Relaxed structures from a DFT study of N on O's site in a stack of amorphous Al2O3 between Mo(110) electrodes with 6.2 more O per nm²

They can include metastable forms and reference structures, such as a clean host or a free molecule. Learned potentials proposed many of the starting structures, and made any amorphous part.

A periodic cell (Al66Mo80NO112), relaxed in r2SCAN:
259
Lattice="10.3305 0 0 -0.961 10.8722 0 -0.2995 -0.2662 28.168" pbc="T T T"
Mo 1.625 2.45 0.016
Mo 9.39 2.978 0.028
Mo 8.818 5.825 0.037
Mo 6.914 1.119 0.108
Mo 4.27 1.674 0.105
Mo 1.073 5.273 0.106
Mo 3.445 9.934 0.056
Mo 0.841 10.608 0.088
Mo 3.596 7.251 0.183
Mo -0.435 9.569 2.127
Mo 7.285 10.174 2.132
Mo 2.96 0.715 2.215
Mo 7.96 2.022 2.212
Mo 5.337 2.727 2.246
Mo 2.698 3.44 2.175
Mo 7.708 4.794 2.188
Mo 5.084 5.443 2.239
Mo 2.445 6.144 2.22
Mo -0.207 6.885 2.229
Mo 7.467 7.524 2.171
Mo 4.853 8.172 2.198
Mo 4.639 10.826 2.249
Mo 0.311 1.399 2.251
Mo 0.02 4.084 2.256
Mo 2.169 8.879 2.273
Mo 9.418 0.372 4.413
Mo 1.505 2.407 4.448
Mo 3.905 4.439 4.436
Mo 6.303 6.489 4.412
Mo 1.009 7.86 4.416
Mo 8.683 8.551 4.436
Mo 6.818 1.043 4.463
Mo 4.159 1.714 4.461
Mo 9.18 3.116 4.454
Mo 6.553 3.742 4.456
Mo 1.245 5.158 4.454
Mo 8.927 5.816 4.467
Mo 3.654 7.172 4.455
Mo 6.061 9.212 4.457
Mo 3.439 9.877 4.466
Mo 0.77 10.558 4.454
Mo 2.698 3.404 6.641
Mo 5.071 5.42 6.625
Mo 7.49 7.555 6.625
Mo -0.444 9.569 6.615
Mo 2.974 0.667 6.717
Mo 0.299 1.41 6.654
Mo 7.996 2.026 6.706
Mo 5.383 2.676 6.68
Mo 0.035 4.106 6.7
Mo 7.71 4.797 6.678
Mo 2.441 6.119 6.657
Mo -0.227 6.85 6.715
Mo 4.866 8.123 6.708
Mo 2.217 8.826 6.72
Mo 7.242 10.241 6.733
Mo 4.666 10.8 6.79
Mo 3.924 4.256 8.845
Mo 8.815 5.962 8.761
Mo 6.13 6.207 8.79
Mo 0.973 7.978 8.808
Mo 9.68 0.507 8.86
Mo 4.216 1.616 8.872
Mo 1.585 2.367 8.893
Mo 9.22 3.318 8.892
Mo 6.628 3.57 8.92
Mo 1.342 5.126 8.857
Mo 8.718 8.779 8.896
Mo 0.891 10.536 8.871
Mo 6.021 8.788 8.951
Mo 3.55 9.7 8.986
Mo 3.565 7.093 9.08
Mo 6.868 1.121 9.175
O 7.509 7.368 10.022
O -0.316 4.974 10.103
O 7.241 10.248 10.084
O 2.626 1.103 10.2
O 4.586 5.662 10.242
O 1.705 6.668 10.244
O 5.001 0.344 10.285
O -0.041 2.175 10.257
O 2.315 3.848 10.252
O 4.536 8.476 10.532
O 6.496 4.118 10.936
O 7.333 1.426 11.342
Al 0.24 6.55 11.418
Al 3.683 0.37 11.652
Al 2.715 3.259 11.843
Al 5.28 5.09 11.836
Al 7.571 7.213 11.809
Al 8.21 -0.078 11.867
Al -0.086 2.137 12.043
Al 7.289 3.013 12.057
O 8.924 6.182 12.121
O 0.429 8.22 12.099
O 9.92 0.409 12.16
O 3.988 2.075 12.161
O 5.921 6.695 12.248
O 7.879 8.885 12.311
O 1.255 10.481 12.404
O 8.978 3.32 12.513
Al 4.672 8.133 12.467
O 3.656 4.597 12.645
Al -0.437 9.778 12.6
O 3.646 9.924 12.634
O 0.892 5.486 12.704
O 3.086 7.325 12.782
Al 2.014 8.854 12.843
O 1.388 2.715 12.875
O 6.062 3.793 13.291
Al 9.551 4.867 13.354
Al 2.481 5.784 13.424
O 7.608 -0.106 13.545
Al 4.656 2.657 13.697
N 5.429 8.658 14.092
Al 7.385 9.19 14.075
Al 4.838 10.462 14.074
O 5.593 1.362 14.306
O -0.987 9.537 14.293
O 8.142 5.347 14.396
O 1.663 8.671 14.545
Al 1.7 3.186 14.761
O 0.043 4.019 14.771
O 3.341 2.465 14.869
Al 6.753 4.317 14.908
O 2.23 5.055 15.032
O 7.519 7.915 15.315
O 7.965 3.046 15.437
O -0.158 6.917 15.455
Al 0.071 8.731 15.493
O 5.881 5.807 15.647
O 3.668 10.477 15.558
Al 8.457 6.503 15.654
Al 5.633 7.691 15.658
Al 2.802 9.027 15.859
Al 4.665 1.436 15.968
O 5.535 3.357 16.079
Al 0.826 5.572 16.136
O 0.942 2.288 16.222
Al 9.588 3.137 16.236
O 3.876 7.699 16.308
O 1.368 9.282 16.831
Al 7.087 2.61 16.917
O 9.239 9.115 17.033
O 6.146 1.109 17.1
O -0.435 4.68 17.139
O 6.3 9.116 17.069
Al 5.562 4.925 17.22
O 8.133 6.58 17.378
O 3.463 1.37 17.475
O 1.727 6.379 17.462
O 8.753 2.111 17.59
Al 7.779 8.313 17.584
Al 1.728 1.699 17.667
O 7.089 4.191 17.832
Al 3.57 6.703 17.756
O 3.859 4.809 17.909
Al 5.684 10.497 17.934
O 5.425 6.627 18.084
Al 0.226 9.555 18.064
Al 8.682 5.203 18.502
O 1.142 0.328 18.64
O 4.165 9.923 18.618
Al 4.142 0.498 18.86
O 1.677 2.979 18.933
Al 1.134 6.809 19.087
Al 2.969 4.16 19.245
O 7.552 0.332 19.322
Al 8.478 1.938 19.327
O 2.969 7.58 19.277
O 7.591 8.178 19.441
O -0.502 6.298 19.509
O 0.318 8.505 19.459
Al 6.285 6.858 19.591
O 9.248 3.763 19.706
O 7.461 5.643 19.923
O 2.147 10.359 19.925
O 5.095 1.361 19.988
O 2.063 5.476 20.049
Al 0.442 3.062 20.196
Al 3.371 9.108 20.159
O -0.344 1.433 20.349
O 7.162 2.717 20.323
Al 9.158 7.794 20.337
Al 1.477 -0.072 20.484
O 3.798 3.514 20.663
O 4.947 6.631 20.744
Al 6.466 0.403 20.802
Al 5.446 2.802 21.047
Al 7.733 4.287 20.953
Al 3.176 6.555 20.96
O 4.745 9.652 21.169
O -0.83 9.859 21.318
O 2.619 8.096 21.686
O 1.998 0.867 21.847
O 1.098 3.558 21.801
Al 9.487 0.493 21.856
O 6.106 4.377 21.879
O 6.911 10.577 21.949
O 6.005 1.523 22.232
Al 2.889 3.806 22.207
O 9.068 7.531 22.158
O 8.868 4.711 22.292
O 3.451 5.495 22.422
Al 5.322 5.911 22.417
O 8.907 2.12 22.47
Al 5.866 9.194 22.458
O 6.261 7.488 22.688
Al -0.362 3.466 22.831
Al -0.988 9.155 23.1
Al 3.015 0.904 23.225
Al 7.36 1.936 23.228
O 3.666 2.61 23.253
Al 8.922 6.149 23.277
Al 2.212 8.546 23.335
O -0.162 0.134 23.52
O 2.84 10.181 23.668
O 0.51 8.574 23.862
O 5.357 9.229 24.175
O 7.079 3.309 24.308
O 0.033 5.8 24.286
O 5.154 5.88 24.324
O 7.94 8.98 24.322
O 0.15 3.034 24.418
O 7.615 6.145 24.444
O 7.389 0.856 24.619
O 2.511 7.313 24.606
Al 6.614 7.7 24.551
Al 0.488 1.271 24.752
O 2.216 1.313 24.776
O 2.566 4.338 24.896
Al 4.14 10.278 24.945
Al 3.498 5.875 25.029
Al 6.464 4.812 25.059
Al 3.537 2.683 25.176
Al 0.689 7.283 25.203
Al 7.566 10.517 25.213
O 4.848 1.145 25.296
Al 0.821 4.47 25.357
Al 6.308 2.147 25.493
O 5.135 3.574 25.794
O 9.924 0.442 26.016
O 1.175 5.996 26.468
O 6.59 7.749 26.45
O -0.364 8.111 26.464
O 4.139 9.46 26.5
O 7.041 5.007 26.813
O 4.062 5.912 26.753
O 7.318 2.321 26.942
O 0.347 3.496 26.857
O 6.782 10.416 26.895
O 2.967 2.646 26.968
Mo 8.385 7.947 27.885
Mo 5.885 6.383 27.964
Mo 5.689 8.949 27.97
Mo 9.376 0.272 28.075
Mo 3.809 4.265 28.141
Mo 6.211 3.556 28.161
Mo 0.69 7.54 28.165

A periodic cell (Al66Mo80NO112), relaxed in HSE06:
259
Lattice="10.3305 0 0 -0.961 10.8722 0 -0.2995 -0.2662 28.168" pbc="T T T"
Mo 1.629 2.449 0.04
Mo 6.527 3.812 0.013
Mo 0.986 7.791 0.026
Mo 6.927 1.141 0.137
Mo 4.269 1.672 0.115
Mo 9.417 2.957 0.055
Mo 1.054 5.282 0.127
Mo 8.83 5.84 0.058
Mo 3.468 9.912 0.091
Mo 0.84 10.612 0.131
Mo 3.622 7.241 0.208
Mo -0.424 9.57 2.145
Mo 7.284 10.166 2.15
Mo 2.969 0.704 2.209
Mo 7.956 2.011 2.222
Mo 5.336 2.727 2.243
Mo 2.707 3.421 2.173
Mo 7.709 4.797 2.199
Mo 5.082 5.419 2.233
Mo 2.45 6.124 2.217
Mo -0.203 6.882 2.247
Mo 7.471 7.519 2.188
Mo 4.851 8.162 2.208
Mo 0.313 1.392 2.265
Mo 0.015 4.073 2.257
Mo 2.166 8.863 2.284
Mo 4.633 10.814 2.255
Mo 9.421 0.368 4.407
Mo 1.509 2.396 4.44
Mo 9.186 3.113 4.449
Mo 6.555 3.735 4.448
Mo 3.912 4.432 4.419
Mo 6.304 6.487 4.41
Mo 3.66 7.16 4.449
Mo 1.014 7.846 4.4
Mo 8.681 8.543 4.441
Mo 6.824 1.045 4.46
Mo 4.162 1.704 4.458
Mo 1.255 5.15 4.451
Mo 8.931 5.803 4.465
Mo 6.062 9.208 4.455
Mo 3.445 9.866 4.456
Mo 0.767 10.545 4.453
Mo 0.297 1.404 6.64
Mo 2.699 3.398 6.629
Mo 5.079 5.418 6.612
Mo 2.435 6.101 6.636
Mo 7.498 7.551 6.601
Mo -0.443 9.553 6.592
Mo 2.978 0.655 6.699
Mo 7.988 2.013 6.678
Mo 5.378 2.672 6.667
Mo 0.033 4.086 6.684
Mo 7.707 4.798 6.663
Mo -0.233 6.837 6.702
Mo 4.868 8.12 6.69
Mo 2.214 8.811 6.71
Mo 7.239 10.231 6.706
Mo 4.661 10.787 6.773
Mo 8.811 5.929 8.725
Mo 9.677 0.478 8.822
Mo 4.198 1.61 8.843
Mo 3.878 4.257 8.819
Mo 1.329 5.112 8.832
Mo 6.104 6.226 8.767
Mo 0.976 7.968 8.77
Mo 0.87 10.538 8.829
Mo 1.586 2.356 8.864
Mo 9.213 3.304 8.851
Mo 6.615 3.553 8.881
Mo 6.013 8.773 8.918
Mo 8.706 8.771 8.862
Mo 3.566 7.099 9.044
Mo 3.553 9.698 8.951
Mo 6.835 1.15 9.135
O -0.337 4.908 10.032
O 7.51 7.357 9.974
O 7.293 10.202 10.039
O 2.624 1.081 10.148
O 4.989 0.338 10.239
O -0.052 2.149 10.205
O 2.297 3.836 10.22
O 4.589 5.656 10.186
O 1.684 6.657 10.204
O 4.512 8.469 10.483
O 6.468 4.096 10.897
O 7.338 1.401 11.285
Al 0.248 6.583 11.41
Al 3.68 0.36 11.615
Al 8.221 -0.103 11.82
Al 2.708 3.254 11.814
Al 5.269 5.082 11.791
Al 7.57 7.202 11.762
Al -0.092 2.13 11.995
Al 7.282 2.993 12.002
O 9.922 0.4 12.136
O 3.977 2.065 12.133
O 8.929 6.175 12.071
O 0.437 8.23 12.104
O 5.914 6.688 12.2
O 7.869 8.864 12.288
Al 4.666 8.125 12.442
O 1.264 10.484 12.392
O 8.966 3.307 12.473
O 3.648 4.6 12.604
Al -0.424 9.787 12.595
O 3.649 9.917 12.608
O 0.883 5.488 12.676
O 1.377 2.715 12.836
O 3.079 7.325 12.773
Al 2.019 8.861 12.843
O 6.062 3.774 13.266
Al 9.546 4.851 13.321
Al 2.471 5.778 13.396
O 7.594 -0.127 13.492
Al 4.655 2.639 13.67
Al 7.375 9.177 14.042
N 5.423 8.644 14.073
Al 4.835 10.451 14.053
O 5.589 1.351 14.295
O -0.992 9.534 14.277
O 8.145 5.351 14.369
O 1.664 8.685 14.545
Al 1.695 3.188 14.744
O 0.034 3.996 14.739
O 3.342 2.475 14.844
Al 6.756 4.31 14.887
O 2.211 5.061 15.008
O 7.515 7.922 15.31
O 7.968 3.058 15.438
O -0.16 6.925 15.454
Al 0.065 8.739 15.489
O 3.676 10.473 15.548
O 5.895 5.807 15.64
Al 8.454 6.501 15.638
Al 5.635 7.691 15.648
Al 2.802 9.031 15.86
Al 4.678 1.433 15.96
O 5.543 3.36 16.074
Al 0.833 5.592 16.134
O 0.955 2.307 16.23
Al 9.594 3.146 16.228
O 3.884 7.705 16.313
O 1.365 9.287 16.828
Al 7.093 2.621 16.916
O 9.245 9.121 17.032
O 6.154 1.115 17.098
O -0.427 4.691 17.119
O 6.31 9.13 17.075
Al 5.573 4.93 17.213
O 8.138 6.582 17.365
O 3.471 1.368 17.474
O 1.742 6.387 17.465
O 8.756 2.127 17.592
Al 7.783 8.313 17.574
Al 1.739 1.709 17.674
O 7.094 4.198 17.833
Al 3.584 6.709 17.764
O 3.873 4.817 17.919
Al 5.697 10.509 17.942
O 5.435 6.628 18.084
Al 0.228 9.562 18.069
Al 8.689 5.208 18.492
O 4.183 9.934 18.637
O 1.149 0.336 18.651
Al 4.156 0.506 18.864
O 1.691 2.985 18.947
Al 1.151 6.82 19.089
O 7.558 0.35 19.331
Al 8.482 1.955 19.331
Al 2.981 4.171 19.255
O 2.982 7.591 19.288
O 7.6 8.173 19.433
O -0.484 6.3 19.495
O 0.315 8.512 19.468
Al 6.295 6.856 19.59
O 9.26 3.774 19.707
O 7.485 5.655 19.926
O 2.155 10.363 19.922
O 5.106 1.372 19.991
O 2.08 5.49 20.053
Al 0.45 3.068 20.205
Al 3.383 9.121 20.174
O 7.173 2.736 20.324
Al 9.156 7.772 20.331
O -0.352 1.453 20.37
Al 1.489 -0.075 20.498
O 3.81 3.52 20.671
Al 6.473 0.414 20.812
O 4.968 6.642 20.758
Al 5.464 2.815 21.044
Al 7.748 4.299 20.959
Al 3.193 6.567 20.969
O 4.747 9.67 21.193
O -0.825 9.879 21.337
O 2.631 8.104 21.705
O 1.102 3.562 21.811
Al 9.481 0.51 21.873
O 2.02 0.865 21.854
O 6.121 4.389 21.879
O 6.909 10.586 21.964
O 6.01 1.543 22.235
Al 2.898 3.808 22.21
O 9.06 7.538 22.164
O 8.876 4.722 22.311
O 3.457 5.497 22.423
Al 5.324 5.911 22.441
O 8.889 2.136 22.505
Al 5.859 9.216 22.491
O 6.226 7.505 22.741
Al -0.357 3.471 22.844
Al -0.986 9.171 23.106
Al 3.005 0.913 23.251
Al 7.336 1.964 23.262
O 3.648 2.623 23.286
Al 8.92 6.162 23.3
Al 2.208 8.549 23.354
O -0.154 0.152 23.526
O 2.831 10.188 23.702
O 0.503 8.571 23.878
O 5.367 9.271 24.212
O 7.003 3.323 24.35
O 0.018 5.81 24.329
O 5.134 5.838 24.342
O 7.94 9.005 24.336
O 0.148 3.049 24.436
O 7.604 6.159 24.463
O 2.504 7.315 24.624
Al 6.629 7.73 24.581
O 7.367 0.88 24.652
Al 0.47 1.28 24.772
O 2.198 1.32 24.798
O 2.563 4.343 24.943
Al 4.135 10.307 24.973
Al 6.456 4.838 25.115
Al 3.489 5.881 25.058
Al 3.507 2.681 25.21
Al 0.684 7.29 25.236
Al 7.534 10.527 25.244
O 4.825 1.181 25.313
Al 0.815 4.477 25.392
Al 6.292 2.158 25.551
O 5.122 3.591 25.945
O 9.901 0.448 26.027
O 1.183 6.003 26.503
O 6.599 7.762 26.481
O -0.364 8.11 26.505
O 4.152 9.525 26.538
O 4.079 5.938 26.772
O 0.344 3.492 26.892
O 7.063 5.021 26.859
O 6.787 10.427 26.941
O 7.341 2.328 26.972
O 2.948 2.641 27.001
Mo 8.404 7.935 27.918
Mo 5.894 6.409 27.989
Mo 5.692 8.955 27.997
Mo 9.381 0.293 28.083
Mo 3.87 4.269 28.088
